Relaxed structures: P63/mmc Sm(0001) on Fm-3m CaSe(100)

14 cells of Sm(0001) on 9 of CaSe(100), with [10-10] along [011]; the film is strained by +3.6% and −4.7% in the plane and +0.4% along its normal. The learned potential PET-MAD placed the film on the substrate, for up to three pairs of terminations. DFT then relaxed up to 6 Å on each side of the interface, with the rest of the substrate held and the rest of the film rigid, and the same atoms of each slab alone.

The interface (Ca63Se63Sm56), relaxed in r2SCAN+rVV10:
182
Lattice="-12.5591 0 0 -4.1864 -12.5591 0 0 0 43.2" pbc="T T F"
Se -14.652 -10.467 6.958
Se -10.466 -10.467 6.958
Se -6.279 -10.467 6.958
Se -10.466 -6.28 6.958
Se -6.279 -6.28 6.958
Se -2.093 -6.28 6.958
Se -10.466 -2.094 6.958
Se -6.279 -2.094 6.958
Se -2.093 -2.094 6.958
Ca -12.559 -8.374 7.069
Ca -8.372 -8.374 7.069
Ca -4.186 -8.374 7.069
Ca -12.558 -4.187 7.069
Ca -8.372 -4.187 7.069
Ca -4.186 -4.187 7.069
Ca -8.372 -0.001 7.069
Ca -4.186 -0.001 7.069
Ca 0.001 -0.001 7.069
Ca -14.652 -10.466 9.923
Ca -10.466 -10.466 9.923
Ca -6.279 -10.466 9.923
Ca -10.466 -6.28 9.923
Ca -6.279 -6.28 9.923
Ca -2.093 -6.28 9.923
Ca -10.466 -2.093 9.923
Ca -6.279 -2.093 9.923
Ca -2.093 -2.093 9.923
Se -12.561 -8.373 9.964
Se -8.374 -8.373 9.964
Se -4.188 -8.373 9.964
Se -12.561 -4.187 9.964
Se -8.374 -4.187 9.964
Se -4.188 -4.187 9.964
Se -8.374 -0.001 9.964
Se -4.188 -0.001 9.964
Se -0.002 -0.001 9.964
Se -14.652 -10.466 12.902
Se -10.466 -10.466 12.902
Se -6.279 -10.466 12.902
Ca -12.559 -8.373 12.902
Ca -8.373 -8.373 12.902
Ca -4.186 -8.373 12.902
Se -10.466 -6.279 12.902
Se -6.279 -6.279 12.902
Se -2.093 -6.279 12.902
Ca -12.559 -4.186 12.902
Ca -8.373 -4.186 12.902
Ca -4.186 -4.186 12.902
Se -10.466 -2.093 12.902
Se -6.279 -2.093 12.902
Se -2.093 -2.093 12.902
Ca -8.373 0 12.902
Ca -4.186 0 12.902
Ca 0 0 12.902
Ca -14.652 -10.466 15.862
Ca -10.466 -10.466 15.862
Ca -6.279 -10.466 15.862
Se -12.559 -8.373 15.862
Se -8.373 -8.373 15.862
Se -4.186 -8.373 15.862
Ca -10.466 -6.279 15.862
Ca -6.279 -6.279 15.862
Ca -2.093 -6.279 15.862
Se -12.559 -4.186 15.862
Se -8.373 -4.186 15.862
Se -4.186 -4.186 15.862
Ca -10.466 -2.093 15.862
Ca -6.279 -2.093 15.862
Ca -2.093 -2.093 15.862
Se -8.373 0 15.862
Se -4.186 0 15.862
Se 0 0 15.862
Se -14.652 -10.466 18.822
Se -10.466 -10.466 18.822
Se -6.279 -10.466 18.822
Ca -12.559 -8.373 18.822
Ca -8.373 -8.373 18.822
Ca -4.186 -8.373 18.822
Se -10.466 -6.279 18.822
Se -6.279 -6.279 18.822
Se -2.093 -6.279 18.822
Ca -12.559 -4.186 18.822
Ca -8.373 -4.186 18.822
Ca -4.186 -4.186 18.822
Se -10.466 -2.093 18.822
Se -6.279 -2.093 18.822
Se -2.093 -2.093 18.822
Ca -8.373 0 18.822
Ca -4.186 0 18.822
Ca 0 0 18.822
Se -4.202 -8.379 21.73
Ca -14.655 -6.295 21.716
Se -12.537 -4.198 21.74
Se -4.22 -4.193 21.726
Ca -2.099 -2.097 21.715
Se -12.544 -0.015 21.732
Ca -14.653 -10.476 21.779
Ca -10.474 -10.474 21.818
Ca -6.287 -10.473 21.758
Se -12.543 -8.387 21.779
Se -8.395 -8.361 21.809
Ca -10.479 -6.289 21.801
Ca -6.287 -6.292 21.801
Se -8.38 -4.194 21.812
Ca -10.475 -2.106 21.793
Ca -6.278 -2.103 21.793
Se -8.371 -0.032 21.79
Se -4.215 -0.004 21.761
Ca -8.332 -12.544 24.641
Ca -4.166 -8.402 24.586
Se -2.113 -6.315 24.579
Ca -12.672 -4.217 24.594
Ca -4.125 -4.202 24.569
Se -2.097 -2.099 24.579
Ca -0.05 -0.015 24.589
Se -6.269 -10.452 24.691
Ca -12.612 -8.425 24.68
Ca -8.382 -8.379 24.707
Ca -8.378 -4.197 24.684
Ca -8.382 -0.059 24.66
Se -14.659 -10.54 24.779
Se -10.487 -10.5 24.967
Se -6.293 -6.263 24.996
Se -10.508 -6.242 25.132
Se -10.475 -2.144 25.056
Se -6.258 -2.136 25.091
Sm -2.353 -6.028 27.509
Sm -2.053 -2.322 27.526
Sm -5.978 -11.232 27.606
Sm -15.082 -9.551 27.684
Sm -8.542 -6.132 27.733
Sm -11.175 -4.052 27.69
Sm -8.229 -2.174 27.729
Sm -12.09 -11.067 27.81
Sm -5.64 -7.709 27.766
Sm -5.343 -4.165 27.8
Sm -11.127 -0.514 27.771
Sm -8.895 -9.656 27.997
Sm -11.816 -7.536 28.015
Sm -5.006 -0.636 27.973
Sm -13.529 -4.308 30.465
Sm -14.211 -11.41 30.617
Sm -4.65 -9.663 30.603
Sm -4.334 -6.065 30.579
Sm -7.361 -4.251 30.587
Sm -3.999 -2.549 30.629
Sm -10.318 -2.405 30.613
Sm -0.761 -0.694 30.59
Sm -7.907 -11.488 30.706
Sm -10.936 -9.619 30.717
Sm -7.632 -7.858 30.709
Sm -13.976 -7.844 30.709
Sm -10.568 -5.981 30.652
Sm -7.042 -0.651 30.65
Sm -12.12 -11.312 33.636
Sm -5.84 -11.312 33.636
Sm -15.11 -9.518 33.636
Sm -8.83 -9.518 33.636
Sm -11.821 -7.724 33.636
Sm -5.541 -7.724 33.636
Sm -8.531 -5.93 33.636
Sm -2.252 -5.93 33.636
Sm -11.521 -4.136 33.636
Sm -5.242 -4.136 33.636
Sm -8.232 -2.342 33.636
Sm -1.953 -2.342 33.636
Sm -11.222 -0.548 33.636
Sm -4.943 -0.548 33.636
Sm -10.048 -11.205 36.423
Sm -3.768 -11.205 36.423
Sm -13.038 -9.411 36.423
Sm -6.759 -9.411 36.423
Sm -9.749 -7.616 36.423
Sm -3.47 -7.616 36.423
Sm -12.739 -5.822 36.423
Sm -6.46 -5.822 36.423
Sm -9.45 -4.028 36.423
Sm -3.171 -4.028 36.423
Sm -12.44 -2.234 36.423
Sm -6.161 -2.234 36.423
Sm -9.151 -0.44 36.423
Sm -2.871 -0.44 36.423

The strained slab of P63/mmc Sm(0001) alone (Sm56), relaxed in r2SCAN+rVV10:
56
Lattice="-12.5591 0 0 -4.1864 -12.5591 0 0 0 21.6" pbc="T T F"
Sm -8.851 -9.576 6.449
Sm -11.541 -4.194 6.449
Sm -12.139 -11.37 6.456
Sm -5.86 -11.37 6.456
Sm -15.13 -9.575 6.454
Sm -11.841 -7.782 6.462
Sm -5.561 -7.782 6.453
Sm -8.552 -5.987 6.456
Sm -2.272 -5.988 6.45
Sm -5.262 -4.193 6.455
Sm -8.252 -2.4 6.455
Sm -1.973 -2.398 6.457
Sm -11.243 -0.605 6.453
Sm -4.963 -0.605 6.451
Sm -14.231 -11.489 9.247
Sm -7.952 -11.489 9.247
Sm -10.941 -9.696 9.249
Sm -4.662 -9.695 9.249
Sm -13.934 -7.901 9.249
Sm -7.654 -7.902 9.246
Sm -10.642 -6.105 9.249
Sm -4.363 -6.107 9.247
Sm -13.633 -4.314 9.247
Sm -7.354 -4.314 9.249
Sm -10.345 -2.519 9.246
Sm -4.064 -2.518 9.248
Sm -7.055 -0.726 9.248
Sm -0.775 -0.725 9.249
Sm -12.132 -11.372 12.256
Sm -5.853 -11.372 12.256
Sm -15.122 -9.577 12.256
Sm -8.843 -9.577 12.256
Sm -11.833 -7.783 12.256
Sm -5.553 -7.783 12.256
Sm -8.544 -5.989 12.256
Sm -2.264 -5.989 12.256
Sm -11.534 -4.195 12.256
Sm -5.254 -4.195 12.256
Sm -8.245 -2.401 12.256
Sm -1.965 -2.401 12.256
Sm -11.235 -0.607 12.256
Sm -4.955 -0.607 12.256
Sm -10.06 -11.264 15.043
Sm -3.781 -11.264 15.043
Sm -13.051 -9.47 15.043
Sm -6.771 -9.47 15.043
Sm -9.761 -7.676 15.043
Sm -3.482 -7.676 15.043
Sm -12.752 -5.881 15.043
Sm -6.472 -5.881 15.043
Sm -9.462 -4.087 15.043
Sm -3.183 -4.087 15.043
Sm -12.453 -2.293 15.043
Sm -6.173 -2.293 15.043
Sm -9.163 -0.499 15.043
Sm -2.884 -0.499 15.043
